Relaxed surfaces of LaSb2Bi5S12 (P21/m)

Miller indices refer to the conventional cell with roughly a = 15.8 Å, b = 4.0 Å, c = 15.8 Å, beta = 91.3°. A slab's termination, or an adsorbate's site, needn't be the most stable one. Unless it was free, the lattice is the bulk crystal's, which may come from another functional.

A (001) slab (10 Bi, 2 La, 24 S and 4 Sb atoms), relaxed in r2SCAN+rVV10:
40
Lattice="3.9595 0 0 0 16.0455 0 0 0 32.1338" pbc="T T F"
S 0.99 3.841 8.833
S 2.97 15.983 8.865
S 0.99 7.563 9.584
Sb 0.99 1.057 10.028
Sb 2.97 9.115 10.036
Bi 2.97 4.793 10.282
S 0.99 11.465 10.848
Bi 2.97 13.382 11.05
S 2.97 2.638 11.799
S 0.99 15.234 11.903
S 2.97 8.823 12.468
S 0.99 5.52 12.802
S 2.97 12.809 13.616
La 0.99 10.614 13.693
Bi 0.99 3.1 13.78
Bi 2.97 6.508 14.567
Bi 0.99 14.86 14.599
S 2.97 0.612 14.666
S 2.97 3.984 15.547
S 2.97 9.39 15.536
S 0.99 6.655 16.598
S 0.99 12.062 16.587
Bi 2.97 1.185 17.535
S 0.99 15.433 17.468
Bi 0.99 9.537 17.566
La 2.97 5.432 18.441
Bi 2.97 12.945 18.353
S 0.99 3.237 18.517
S 2.97 10.525 19.331
S 0.99 7.222 19.666
S 2.97 0.811 20.23
S 0.99 13.408 20.334
Bi 0.99 2.663 21.083
S 2.97 4.58 21.285
Bi 0.99 11.253 21.852
Sb 0.99 6.931 22.098
Sb 2.97 14.989 22.105
S 2.97 8.483 22.55
S 0.99 0.063 23.269
S 2.97 12.204 23.301

A (10-1) slab (10 Bi, 2 La, 24 S and 4 Sb atoms), relaxed in r2SCAN+rVV10 with the first 14 atoms held:
40
Lattice="3.9595 0 0 0 22.0215 0 0 0 26.4181" pbc="T T F"
S 2.97 5.003 11.602
S 2.97 15.916 11.56
Bi 2.97 11.545 12.128
Bi 2.97 0.441 12.154
S 0.99 13.325 12.625
S 0.99 2.317 12.709
S 2.97 7.621 13.372
S 2.97 18.487 13.566
La 0.99 5.518 13.798
Bi 0.99 16.648 14.323
S 0.99 10.446 14.526
S 0.99 21.457 14.497
S 2.97 4.033 15.385
Sb 2.97 9.018 15.426
S 2.97 9.071 7.72
S 2.97 19.918 7.87
Bi 0.99 10.715 8.501
Bi 0.99 21.551 8.557
S 0.99 6.148 8.721
S 0.99 17.231 8.765
S 2.97 1.567 9.719
S 2.97 12.614 9.713
Bi 2.97 7.438 9.899
Sb 2.97 18.227 10.001
Bi 0.99 3.547 10.369
Sb 0.99 14.586 10.463
S 0.99 9.741 10.839
S 0.99 20.752 10.963
S 2.97 14.912 15.379
Bi 2.97 20.1 15.637
S 0.99 7.008 16.337
Bi 0.99 1.841 16.599
Sb 0.99 12.647 16.66
S 0.99 17.927 16.697
Bi 2.97 5.339 17.577
S 2.97 11.388 17.632
S 2.97 0.464 17.655
La 2.97 16.06 17.805
S 0.99 3.65 18.514
S 0.99 14.338 18.658

A (100) slab (10 Bi, 2 La, 24 S and 4 Sb atoms), relaxed in r2SCAN+rVV10:
40
Lattice="3.9595 0 0 0 15.7143 0 0 0 32.8914" pbc="T T F"
S 0.99 0.261 9.066
S 2.97 11.778 9.465
S 2.97 8.24 9.645
Sb 0.99 6.67 9.969
Bi 2.97 14.539 10.14
S 2.97 4.424 10.994
Bi 0.99 10.936 11.122
Bi 0.99 2.306 11.299
S 0.99 13.371 12.063
S 2.97 0.696 12.353
S 0.99 7.189 12.401
Bi 2.97 5.575 13.378
S 2.97 10.6 13.396
S 0.99 3.363 13.794
La 2.97 13.376 14.178
Bi 2.97 1.721 14.976
S 0.99 15.439 15.116
Sb 0.99 9.849 15.427
S 0.99 6.796 15.716
S 0.99 12.323 16.013
S 2.97 4.01 16.879
S 2.97 9.537 17.175
Sb 2.97 6.485 17.465
S 2.97 0.894 17.775
Bi 0.99 14.612 17.916
La 0.99 2.957 18.713
S 2.97 12.97 19.098
S 0.99 5.734 19.496
Bi 0.99 10.758 19.514
S 2.97 9.144 20.49
S 0.99 15.637 20.538
S 2.97 2.963 20.829
Bi 2.97 14.028 21.592
Bi 2.97 5.397 21.769
S 0.99 11.909 21.898
Bi 0.99 1.794 22.752
Sb 2.97 9.663 22.922
S 0.99 8.094 23.246
S 0.99 4.556 23.427
S 2.97 0.358 23.825

A (312) slab (40 Bi, 8 La, 96 S and 16 Sb atoms), relaxed in r2SCAN+rVV10 with the first 60 atoms held:
160
Lattice="17.5968 0 0 -4.7928 19.38 0 0 0 27.9046" pbc="T T F"
Bi 15.28 9.132 11.823
S 15.963 1.684 11.937
S 9.924 8.061 11.967
S 12.81 10.548 12.036
Bi 12.723 18.472 11.963
S 8.752 2.697 12.216
La 15.196 4.507 12.232
S 13.294 6.723 12.249
Bi 9.919 11.327 12.427
S 5.831 15.615 12.384
Bi 6.449 4.081 12.553
S 5.744 19.173 12.595
S 3.074 8.685 12.73
La 1.172 10.901 12.747
S 7.616 12.711 12.763
S 3.558 4.86 12.943
S 6.444 7.347 13.012
S 0.404 13.723 13.043
Bi -1.148 16.316 13.016
Bi 1.087 6.276 13.156
Sb 8.179 0.466 13.381
S 5.425 1.841 13.45
Sb 5.264 9.628 13.424
S 3.694 12.207 13.396
S -2.143 18.766 13.426
S -3.277 13.442 13.671
Bi 2.695 14.847 13.675
S -1.549 6.929 13.786
S 1.171 17.198 13.83
Bi 2.666 2.57 13.954
Bi 11.92 14.824 13.951
S 13.415 0.196 14.074
S -1.462 10.465 14.118
Bi 11.891 2.547 14.229
S 0.266 3.952 14.234
S 10.892 5.187 14.508
Sb 9.322 7.766 14.481
S 9.161 15.553 14.455
Sb 6.407 16.928 14.524
S 11.936 18.008 14.478
Bi 13.498 11.118 14.748
Bi 15.734 1.078 14.888
S 14.181 3.671 14.862
S 8.142 10.047 14.893
S 11.028 12.534 14.962
S 6.97 4.683 15.141
La 13.414 6.493 15.158
S 11.512 8.709 15.174
S 4.049 17.601 15.309
Bi 8.137 13.313 15.352
S 8.755 1.779 15.521
Bi 4.667 6.067 15.478
S 1.292 10.671 15.655
La -0.61 12.887 15.672
S 5.834 14.697 15.689
S 1.776 6.846 15.868
S 4.662 9.333 15.937
Bi -2.93 18.302 15.942
S -1.377 15.709 15.968
Bi -0.694 8.262 16.082
S 0.465 9.389 7.85
S 2.159 6.457 8.282
Bi -1.723 10.676 8.298
S 12.136 15.497 8.282
S 12.798 11.592 8.612
Bi 10.901 17.791 8.556
S 14.579 1.206 8.72
S -2.105 13.977 8.831
Sb 12.912 3.758 9.006
Bi -0.214 7.048 8.963
S -4.51 19.075 8.965
S 11.633 5.972 9.121
S 14.635 8.57 9.138
Sb 10.028 12.988 9.055
Bi -3.104 16.318 9.054
S 10.525 0.799 9.169
S 15.169 4.637 9.301
S 7.721 13.929 9.389
La -0.546 2.366 9.543
Bi 8.322 2.045 9.701
S 4.932 6.675 9.766
La 2.994 8.883 9.798
Bi 12.012 9.447 9.773
S 5.321 2.918 9.906
S 9.445 10.691 9.865
S 7.595 17.445 9.946
S 2.214 11.718 10.094
Bi 3.262 4.609 10.219
Bi 0.639 14.369 10.382
Sb 5.268 18.071 10.385
S 5.454 10.175 10.527
S -0.397 16.786 10.532
S 2.4 19.296 10.487
S 8.214 5.329 10.563
Sb 7.142 7.487 10.629
Bi 13.844 12.932 10.741
S -1.397 11.45 10.79
S 0.213 4.97 10.927
Bi 4.52 12.546 10.949
Bi 13.643 0.422 11.099
S 2.945 15.253 11.063
S 10.452 17.523 11.125
Bi 4.665 0.746 11.178
S 0.348 8.422 11.211
S 10.927 13.541 11.33
S 2.089 2.035 11.358
S 12.675 3.188 11.414
Sb 10.959 5.803 11.485
Sb 8.09 15.2 11.46
S -3.85 16.028 11.543
S 0.839 1.366 16.362
Sb 6.496 2.193 16.445
Sb 3.627 11.591 16.419
S 1.911 14.206 16.491
S 12.497 15.359 16.547
S 3.659 3.853 16.575
S 14.238 8.972 16.694
Bi 9.921 16.647 16.727
S 11.641 2.141 16.841
Bi 0.942 16.972 16.805
S -0.659 19.251 16.78
Bi 10.066 4.848 16.956
S 14.373 12.424 16.977
S 15.983 5.944 17.115
Bi 0.742 4.462 17.164
Sb 7.444 9.906 17.276
S 6.372 12.065 17.342
S 14.983 0.608 17.372
S 9.132 7.218 17.378
S 7.393 17.478 17.418
Bi 13.947 3.025 17.522
Sb 4.525 18.703 17.519
Bi 11.324 12.785 17.686
S 12.372 5.676 17.811
S 5.14 6.702 18.04
S 9.265 14.476 17.999
S 2.198 19.329 17.959
Bi 2.574 7.947 18.132
La 11.592 8.511 18.107
S 9.653 10.719 18.139
Bi 6.264 15.349 18.203
La -2.465 15.028 18.361
S 6.865 3.464 18.516
S -0.584 12.757 18.604
S 4.061 16.595 18.736
Sb 4.558 4.406 18.849
S -0.049 8.824 18.766
S 2.953 11.422 18.784
Bi 0.093 1.076 18.851
Bi 14.8 10.345 18.942
Sb 1.674 13.636 18.898
S -3.294 17.699 18.94
S 16.691 3.417 19.074
S 0.007 16.188 19.184
S 1.788 5.801 19.293
Bi -1.108 18.983 19.348
S 2.449 1.896 19.622
Bi -1.288 6.718 19.607
S 12.427 10.937 19.623
S 14.121 8.005 20.055

A (10-1) slab (10 Bi, 2 La, 24 S and 4 Sb atoms), relaxed in r2SCAN+rVV10 with the first 24 atoms held:
40
Lattice="3.9595 0 0 0 22.0215 0 0 0 31.9197" pbc="T T F"
La 2.97 16.504 12.426
S 0.99 14.4 12.852
S 2.97 19.705 13.516
S 2.97 8.696 13.6
Bi 0.99 10.477 14.096
Bi 0.99 21.58 14.07
S 0.99 17.018 14.622
S 0.99 6.106 14.664
S 2.97 1.225 15.373
S 2.97 12.321 15.435
Sb 2.97 7.316 15.781
Bi 2.97 18.494 15.918
Bi 0.99 14.299 16.002
Sb 0.99 3.456 16.139
S 0.99 9.547 16.546
S 0.99 20.472 16.485
S 2.97 4.666 17.256
S 2.97 15.775 17.297
Bi 2.97 0.295 17.824
Bi 2.97 11.213 17.85
S 0.99 2.075 18.32
S 0.99 13.089 18.404
S 2.97 18.393 19.068
La 0.99 16.289 19.494
S 2.97 19.016 8.152
Bi 0.99 17.179 8.734
S 2.97 15.357 9.814
Bi 2.97 20.32 10.598
Sb 0.99 13.102 10.785
S 0.99 0.031 11.021
S 0.99 18.139 11.109
S 2.97 11.613 11.516
S 0.99 21.18 20.403
S 2.97 14.655 20.811
S 2.97 10.741 20.898
Sb 2.97 19.692 21.134
Bi 0.99 12.473 21.321
S 0.99 17.437 22.105
Bi 2.97 15.614 23.185
S 0.99 13.778 23.768

A (212) slab (40 Bi, 8 La, 96 S and 16 Sb atoms), relaxed in r2SCAN+rVV10 with the first 58 atoms held:
160
Lattice="17.5968 0 0 -3.011 17.6381 0 0 0 28.5465" pbc="T T F"
Bi 13.673 1.235 11.919
S 2.048 2.619 12.157
S 0.233 5.63 12.209
S 9.398 11.501 12.159
Sb 7.046 8.352 12.299
S 7.613 14.428 12.267
Bi 14.505 17.315 12.325
S 12.674 3.792 12.632
S 2.186 12.453 12.603
S 15.963 2.238 12.73
S 5.476 10.899 12.7
Sb 11.104 6.339 13.033
Bi 0.634 15.014 13.007
S 10.537 0.263 13.065
S 0.32 9.061 13.123
S 8.752 3.19 13.173
S -1.496 12.072 13.175
Bi 4.477 13.456 13.413
La 15.196 4.972 13.489
Bi 6.449 4.499 13.734
Bi 13.702 13.388 13.681
S 9.924 8.521 13.817
S -0.361 17.362 13.818
S 13.294 7.155 13.873
Bi 15.28 9.601 13.853
Sb 8.179 0.797 13.952
S 2.953 15.749 13.956
S 5.425 2.142 14.248
S 3.558 5.203 14.248
S 12.81 10.962 14.298
S 10.943 14.023 14.299
S 13.415 0.416 14.591
Sb 8.189 15.368 14.595
Bi 1.087 6.563 14.694
S 6.444 7.644 14.729
S 3.074 9.01 14.673
S 13.718 16.44 14.729
Bi 9.919 11.665 14.812
Bi 2.666 2.777 14.866
Bi 11.891 2.709 15.134
La 1.172 11.192 15.057
S 0.266 4.093 15.371
S 16.048 7.103 15.423
S 7.616 12.974 15.374
Bi 15.734 1.15 15.54
Sb 5.264 9.825 15.514
S 5.831 15.901 15.481
S 10.892 5.265 15.846
S 0.404 13.927 15.817
S 14.181 3.711 15.944
S 3.694 12.373 15.914
Sb 9.322 7.813 16.247
Bi -1.148 16.488 16.221
S 8.755 1.737 16.28
S -1.462 10.535 16.337
S 6.97 4.664 16.387
S 14.319 13.545 16.39
Bi 2.695 14.93 16.627
S 7.162 2.125 7.853
S 14.638 10.786 7.877
S 6.486 5.908 8.205
S 13.849 14.945 8.26
Bi 4.92 3.442 8.363
S -0.384 13.412 8.411
Sb 11.902 12.339 8.645
S 9.892 4.619 8.72
La 4.943 8.145 8.85
Bi 3.251 17.508 8.843
S 3.952 0.966 8.943
Bi 13.499 8.753 8.867
Bi 12.553 17.018 8.945
S 1.91 4.154 8.972
S 9.575 13.227 9.017
S 11.179 9.936 9.05
Bi -1.333 15.649 9.132
Sb 8.744 6.65 9.232
S 4.052 10.906 9.295
S 0.076 0.695 9.509
S 14.403 2.415 9.466
S 7.287 9.378 9.63
S 10.58 1.613 9.758
S 2.208 7.65 9.827
S 0.474 10.541 9.875
Bi 2.307 13.255 10.015
Sb 13.027 4.407 10.134
Bi -1.837 11.837 10.066
Bi 8.472 2.972 10.228
S 9.397 16.575 10.197
La -0.494 3.374 10.299
Bi 6.279 11.719 10.375
S 15.107 5.602 10.601
Bi -0.269 8.184 10.641
S 1.374 15.719 10.572
Sb 7.079 17.038 10.737
S 11.541 7.156 10.769
S 4.637 14.169 10.785
S 5.291 3.695 10.913
S 12.739 12.432 10.948
S 7.098 0.532 11.15
S 14.659 9.368 11.093
Bi 2.756 5.097 11.194
Sb 9.909 14.187 11.266
S 4.859 7.51 11.549
S 12.177 16.522 11.495
S 8.151 6.152 11.614
S -2.078 14.986 11.551
Bi 4.463 1.302 11.79
La 2.941 9.674 11.785
Bi 11.578 10.072 11.84
Bi 4.79 6.092 16.707
La 13.427 6.49 16.761
Bi 11.904 14.863 16.756
S 8.217 10.013 16.933
S 0.849 1.178 16.996
S 11.509 8.655 16.997
S 1.18 17.28 17.052
Sb 6.458 1.977 17.28
Bi 13.612 11.068 17.353
S 9.27 15.632 17.397
S 1.709 6.797 17.454
S 3.628 3.732 17.599
S 11.077 12.469 17.634
S 11.731 1.996 17.762
S 4.827 9.009 17.778
Sb 6.278 16.764 17.809
Bi -0.96 7.981 17.906
S 1.26 10.563 17.945
S 14.994 0.446 17.974
Bi 10.089 4.446 18.172
La -0.735 12.79 18.248
Bi 7.895 13.192 18.319
S 3.96 17.228 18.35
Sb 3.341 11.758 18.412
Bi 14.06 2.909 18.531
Bi 0.608 4.328 18.48
S 15.894 5.623 18.672
S 14.16 8.514 18.72
S 5.788 14.552 18.788
S 9.081 6.787 18.916
S -1.305 15.47 19.038
S 1.965 13.75 19.081
S 12.316 5.258 19.251
Sb 7.624 9.514 19.315
Bi 0.104 0.515 19.414
S 6.792 2.937 19.529
S 5.189 6.229 19.496
S 14.457 12.011 19.574
S 12.416 15.199 19.604
Bi 0.804 16.784 19.601
Bi 2.869 7.411 19.68
La 11.424 8.019 19.697
Bi 10.106 16.295 19.703
S 6.476 11.546 19.827
Sb 4.466 3.825 19.901
S 16.751 2.752 20.136
Bi 11.447 12.723 20.184
S 2.519 1.22 20.286
S 9.881 10.256 20.342
S 1.73 5.378 20.67
S 9.206 14.04 20.694

A (31-1) slab (40 Bi, 8 La, 96 S and 16 Sb atoms), relaxed in r2SCAN+rVV10 with the first 68 atoms held:
160
Lattice="16.2055 0 0 3.5024 19.6542 0 0 0 30.2625" pbc="T T F"
S 7.81 3.919 12.128
S 13.71 8.123 12.331
La 4.417 12.069 12.404
S 7.318 17.761 12.477
S 11.585 5.18 12.571
S 5.034 14.929 12.688
Sb 11.332 8.151 13.046
Bi 4.8 17.906 13.153
Bi 2.874 7.804 13.402
S 8.206 8.997 13.412
Bi 16.571 15.936 13.416
Sb 12.52 17.684 13.428
S 18.04 18.81 13.427
Bi 6.76 6.033 13.457
S 1.668 0.844 13.703
Sb 7.188 1.97 13.702
Bi 3.137 3.718 13.714
S 11.501 10.658 13.719
Bi 16.834 11.851 13.729
Bi 12.947 13.621 13.674
Bi 14.908 1.748 13.978
Sb 8.376 11.504 14.084
S 14.674 4.725 14.442
S 8.123 14.475 14.559
S 12.39 1.893 14.653
La 15.291 7.585 14.726
S 5.998 11.531 14.799
S 9.265 2.754 15.008
S 5.649 4.272 15.048
S 1.982 5.871 15.047
S 3.008 12.532 15.013
S 15.602 14.068 15.039
S 11.897 15.735 15.002
Bi 8.489 17.255 14.977
S 5.073 7.806 15.223
S 17.667 9.343 15.249
S 18.693 16.003 15.216
S 15.027 17.603 15.214
Bi 12.186 4.619 15.286
S 8.778 6.14 15.26
S 11.41 19.121 15.255
S 14.677 10.343 15.463
La 5.384 14.289 15.536
S 4.783 0.327 15.61
S 12.552 7.4 15.704
S 6.002 17.15 15.82
Sb 12.299 10.371 16.178
Bi 2.265 0.472 16.285
Bi 3.841 10.024 16.534
S 9.174 11.217 16.544
Bi 17.539 18.157 16.548
Sb 9.985 0.25 16.56
S 15.505 1.377 16.56
Bi 7.728 8.253 16.589
S 2.635 3.065 16.835
Sb 8.155 4.191 16.834
Bi 4.104 5.939 16.846
Bi 13.915 15.842 16.806
S 12.469 12.878 16.851
Bi 17.801 14.071 16.861
Bi 15.875 3.969 17.11
Sb 9.344 13.724 17.217
S 15.641 6.946 17.575
S 9.09 16.695 17.691
S 13.357 4.114 17.785
La 16.259 9.806 17.859
S 6.965 13.752 17.931
S 12.865 17.956 18.134
S 6.17 9.705 8.143
Sb 6.497 7.313 8.171
S 4.114 6.893 8.481
S 3.163 3.349 8.845
S 17.335 7.932 8.775
S 16.752 11.291 8.8
S 7.168 1.743 8.896
S 13.12 12.805 8.912
Bi 6.415 12.863 8.991
La 3.446 9.654 9.247
S 6.379 15.404 9.343
S 12.205 18.012 9.332
S 3.956 12.546 9.509
Bi 15.488 13.254 9.955
Bi 2.322 5.615 10.092
Bi 5.904 3.535 10.183
Bi 3.727 15.673 10.349
Sb 10.472 19.372 10.337
S 7.5 6.884 10.395
Sb 11.83 15.671 10.429
Bi 16.101 9.375 10.455
S 17.298 16.526 10.545
Bi 2.333 1.719 10.618
S 4.361 18.171 10.581
S 10.562 8.931 10.79
Bi 12.157 11.337 10.878
Bi 17.476 19.058 10.869
Sb 7.601 9.322 10.999
S 13.836 2.523 11.277
S 7.197 12.347 11.395
S 15.021 19.272 11.464
S 5.072 9.329 11.613
La 14.203 5.31 11.73
S 1.049 3.631 11.811
S 4.637 1.951 11.871
S 2.024 10.201 11.876
Bi 7.622 15.141 11.936
S 13.898 15.419 11.911
S 14.67 11.832 11.99
S 10.888 13.408 11.951
S 8.539 0.616 12.087
S 4.151 5.561 12.089
S 17.719 13.727 12.101
Bi 11.437 2.151 12.18
S 16.703 6.985 12.192
S 10.459 16.838 12.178
Bi 5.736 0.07 18.082
S 10.216 5.037 18.085
S 3.972 14.89 18.07
S 8.634 1.605 18.176
S 2.956 8.147 18.162
S 16.524 16.314 18.174
Bi 13.053 6.734 18.327
S 9.787 8.467 18.312
S 6.006 10.043 18.272
S 12.536 0.27 18.392
S 6.777 6.456 18.352
S 2.446 11.674 18.386
La 6.472 16.564 18.533
S 3.42 18.243 18.451
S 15.604 12.546 18.649
S 5.654 2.603 18.798
S 13.479 9.527 18.867
S 6.84 19.352 18.986
Sb 13.074 12.553 19.264
Bi 3.199 2.817 19.393
Bi 8.518 10.537 19.385
S 10.113 12.943 19.473
Bi 14.84 0.502 19.644
S 16.314 3.703 19.681
S 3.377 5.349 19.718
Sb 8.845 6.204 19.834
Bi 4.574 12.5 19.807
Sb 10.203 2.503 19.926
Bi 16.948 6.202 19.914
S 13.175 14.991 19.867
Bi 14.771 18.34 20.079
Bi 18.353 16.26 20.17
Bi 5.187 8.62 20.307
S 16.719 9.328 20.754
S 8.47 3.863 20.93
S 14.297 6.47 20.919
La 17.23 12.22 21.016
Bi 14.26 9.012 21.272
S 10.005 0.477 21.366
S 7.555 9.07 21.35
S 17.512 18.526 21.418
S 3.923 10.583 21.463
S 3.34 13.942 21.488
S 16.561 14.982 21.782
S 14.505 12.17 22.12
Sb 14.178 14.562 22.091

A (210) slab (30 Bi, 6 La, 72 S and 12 Sb atoms), relaxed in r2SCAN+rVV10 with the first 40 atoms held:
120
Lattice="15.7143 0 0 0.6189 17.8826 0 0 0 25.7661" pbc="T T F"
S 8.308 1.705 11.37
S 3.486 6.165 11.375
S 0.857 10.607 11.389
S 11.755 15.089 11.384
Bi 14.127 1.503 11.47
Sb 6.393 10.337 11.523
S 11.53 1.259 11.59
S 1.471 0.984 11.726
S 9.616 9.907 11.735
S 3.941 9.986 11.696
S 7.306 4.927 11.987
S 15.536 13.918 11.962
S 13.386 4.316 12.288
S 5.633 13.14 12.346
Bi 10.609 12.975 12.428
Bi 10.821 3.802 12.542
Bi 2.487 3.957 12.466
Bi 1.717 7.984 12.685
La 2.809 12.498 12.663
Sb 9.669 16.951 12.672
Sb 6.664 2.685 13.094
La 13.524 7.138 13.103
Bi 14.617 11.652 13.081
Bi 5.512 15.834 13.224
Bi 5.725 6.661 13.338
Bi 13.847 15.679 13.301
S 10.7 6.496 13.42
S 2.947 15.32 13.478
S 0.797 5.718 13.804
S 9.027 14.709 13.779
S 14.244 0.769 14.04
S 6.717 9.728 14.031
S 12.393 9.65 14.07
S 4.184 0.494 14.176
Sb 9.94 9.299 14.243
Bi 1.587 0.25 14.296
S 7.407 0.049 14.396
S 4.578 4.547 14.382
S 15.476 9.029 14.377
S 12.848 13.471 14.391
S 3.409 4.53 7.664
S 0.832 8.772 7.822
S 11.759 13.513 7.833
S 3.929 8.141 8.088
S 12.276 17.019 8.148
Bi 14.975 17.729 8.072
S 8.673 0.081 8.16
S 1.942 17.494 8.238
S 7.196 3.097 8.328
Sb 6.368 8.758 8.275
S 15.593 11.979 8.293
S 9.408 8.946 8.355
S 13.565 2.307 8.562
S 5.695 11.068 8.651
Bi 2.499 2.512 8.994
Bi 2.136 6.429 8.999
La 2.759 10.617 9.044
Sb 10.583 15.422 9.031
Bi 10.801 1.691 9.084
Bi 10.698 11.379 9.168
Bi 14.857 9.66 9.479
Sb 6.866 0.82 9.552
Bi 5.83 4.708 9.616
Bi 14.112 13.634 9.581
La 13.505 5.132 9.657
S 10.846 4.463 9.811
S 2.974 13.435 9.821
Bi 5.46 14.064 9.952
S 0.76 4.015 10.214
S 12.371 7.72 10.344
S 9.032 12.97 10.271
Sb 9.854 7.743 10.412
S 4.771 16.531 10.533
S 14.865 16.913 10.51
S 6.686 7.995 10.627
Bi 2.123 16.428 10.563
S 4.422 2.796 10.784
S 15.441 7.23 10.903
S 12.867 11.721 10.853
S 7.9 16.308 11.125
S 8.433 3.328 14.641
S 3.467 7.915 14.913
S 0.892 12.406 14.863
S 11.911 16.84 14.982
S 9.647 11.641 15.139
S 11.562 3.105 15.233
Bi 14.211 3.208 15.203
S 1.468 2.722 15.256
S 3.962 11.915 15.422
Sb 6.479 11.893 15.354
S 7.301 6.666 15.495
S 15.573 15.621 15.552
Bi 10.873 5.572 15.815
S 13.359 6.201 15.945
S 5.487 15.173 15.955
La 2.828 14.504 16.109
Sb 8.848 0.933 16.214
Bi 2.221 6.002 16.185
Bi 10.503 14.928 16.151
Bi 1.476 9.976 16.287
Bi 5.635 8.257 16.598
Bi 4.913 0.063 16.682
Sb 5.751 4.214 16.735
La 13.575 9.019 16.722
Bi 14.198 13.207 16.767
Bi 13.834 17.124 16.772
S 10.638 8.568 17.115
S 2.769 17.329 17.204
S 6.925 10.69 17.412
S 9.138 16.539 17.438
S 14.392 2.142 17.528
S 0.74 7.657 17.473
Sb 9.965 10.878 17.491
S 7.041 1.672 17.607
S 4.057 2.617 17.618
Bi 1.358 1.907 17.694
S 12.404 11.495 17.678
S 4.574 6.123 17.933
S 15.502 10.863 17.944
S 12.924 15.106 18.102

A (310) slab (40 Bi, 8 La, 96 S and 16 Sb atoms), relaxed in r2SCAN+rVV10 with the first 60 atoms held:
160
Lattice="15.7143 0 0 0.6189 19.9543 0 0 0 28.5946" pbc="T T F"
La 2.809 14.932 12.014
Bi 5.512 18.315 11.971
Bi 13.847 18.175 12.075
S 14.244 1.278 12.274
S 2.947 17.854 12.313
S 4.184 1.032 12.456
Bi 1.587 0.814 12.618
Bi 14.617 14.174 12.576
S 8.308 4.081 12.661
S 7.306 7.362 12.695
S 9.027 17.307 12.718
S 7.407 0.633 12.752
Bi 14.127 3.9 12.795
Bi 1.717 10.494 12.838
S 11.53 3.682 12.957
S 1.471 3.436 13.139
S 13.386 6.814 13.1
Bi 2.487 6.493 13.338
Bi 10.821 6.353 13.442
La 13.524 9.736 13.4
S 12.848 16.197 13.541
S 11.755 19.611 13.475
Bi 5.725 9.308 13.716
S 10.7 9.16 13.826
S 12.393 12.38 13.905
S 6.717 12.45 13.852
Sb 9.94 12.066 14.137
Sb 6.664 5.353 14.183
S 0.797 8.463 14.342
S 15.476 11.823 14.317
S 0.857 15.202 14.278
S 15.536 18.562 14.252
Sb 9.05 1.718 14.412
Sb 6.393 14.96 14.457
S 3.941 14.646 14.69
S 9.616 14.575 14.742
S 5.633 17.865 14.769
Bi 10.609 17.717 14.878
S 4.578 7.414 15.119
S 3.486 10.828 15.054
Bi 4.893 0.718 15.153
La 2.809 17.289 15.195
Bi 13.228 0.578 15.256
S 2.328 0.257 15.495
S 14.244 3.635 15.455
S 4.184 3.389 15.638
Bi 1.587 3.171 15.8
S 8.308 6.438 15.843
Bi 14.617 16.531 15.757
S 7.407 2.99 15.933
S 7.306 9.719 15.876
S 9.027 19.664 15.9
Bi 14.127 6.257 15.977
Bi 1.717 12.851 16.019
S 11.53 6.039 16.139
S 1.471 5.793 16.321
S 13.386 9.171 16.282
Bi 2.487 8.85 16.52
Bi 10.821 8.71 16.623
La 13.524 12.093 16.581
S 0.807 10.421 7.88
S 15.609 13.773 7.856
Sb 6.855 0.562 8.242
S 3.897 9.764 8.251
S 5.63 12.803 8.253
Sb 6.27 10.466 8.377
S 3.459 6.183 8.549
S 9.471 10.185 8.566
La 2.756 12.4 8.761
S 5.026 1.887 8.911
Bi 14.197 15.709 8.977
Bi 5.359 15.93 8.978
S 2.896 15.296 9.067
S 9.394 14.654 9.156
S 4.675 18.425 9.159
S 15 18.853 9.203
S 7.19 5.028 9.344
Bi 14.86 11.69 9.289
Bi 10.661 12.413 9.347
S 8.494 1.914 9.529
Bi 2.073 8.272 9.526
Bi 14.188 1.414 9.649
S 11.635 1.252 9.746
Bi 2.018 18.353 9.739
S 13.45 4.491 9.897
S 7.745 18.548 9.856
S 1.568 0.969 10.013
Bi 2.553 4.406 10.137
S 11.882 17.368 10.213
La 13.537 7.299 10.34
Bi 11.024 3.669 10.356
Bi 5.776 6.802 10.411
S 12.954 13.935 10.411
S 10.72 6.879 10.515
S 12.322 9.948 10.712
Sb 6.624 3.049 10.756
S 6.632 10.161 10.821
Sb 9.935 9.264 10.859
S 0.788 6.102 11.043
S 0.846 12.746 11.077
S 15.664 16.175 11.101
S 15.411 9.41 11.175
Sb 6.383 12.627 11.342
Sb 9.631 19.328 11.286
Bi 10.643 15.441 11.361
S 3.906 12.314 11.47
S 5.669 15.544 11.517
S 9.482 12.351 11.708
S 4.444 5.019 11.853
S 3.463 8.475 11.853
S 11.271 2.052 16.741
S 12.871 18.55 16.741
S 6.851 14.674 16.886
S 10.665 11.481 17.078
S 12.427 14.712 17.124
Bi 5.69 11.585 17.233
Sb 6.703 7.698 17.309
Sb 9.95 14.399 17.253
S 0.923 17.616 17.42
S 0.669 10.851 17.493
S 15.487 14.279 17.518
S 14.927 0.969 17.552
Sb 6.398 17.762 17.735
Sb 9.09 4.022 17.839
S 9.702 16.864 17.774
S 4.011 17.077 17.882
S 4.994 0.192 18.08
Bi 9.938 0.269 18.184
Bi 4.69 3.402 18.239
S 3.379 13.09 18.183
La 2.796 19.726 18.254
S 4.451 9.658 18.382
Bi 13.162 2.665 18.457
S 14.146 6.102 18.582
S 2.264 2.58 18.697
S 8.588 8.477 18.739
S 4.079 5.819 18.849
Bi 1.526 5.657 18.946
Bi 14.316 8.672 18.856
S 7.22 5.157 19.066
Bi 14.261 18.753 19.069
Bi 5.672 14.612 19.248
S 8.525 2.043 19.25
Bi 1.474 15.335 19.305
S 1.333 8.172 19.391
S 11.658 8.6 19.435
S 6.939 12.371 19.439
S 13.438 11.729 19.528
Bi 10.975 11.095 19.616
Bi 2.137 11.316 19.618
S 10.688 5.184 19.683
La 13.577 14.625 19.833
S 12.255 0.888 20.046
S 6.862 16.84 20.028
Sb 10.063 16.559 20.217
S 10.703 14.222 20.342
S 12.436 17.262 20.344
Sb 8.859 6.509 20.352
S 0.724 13.252 20.738
S 15.526 16.604 20.714
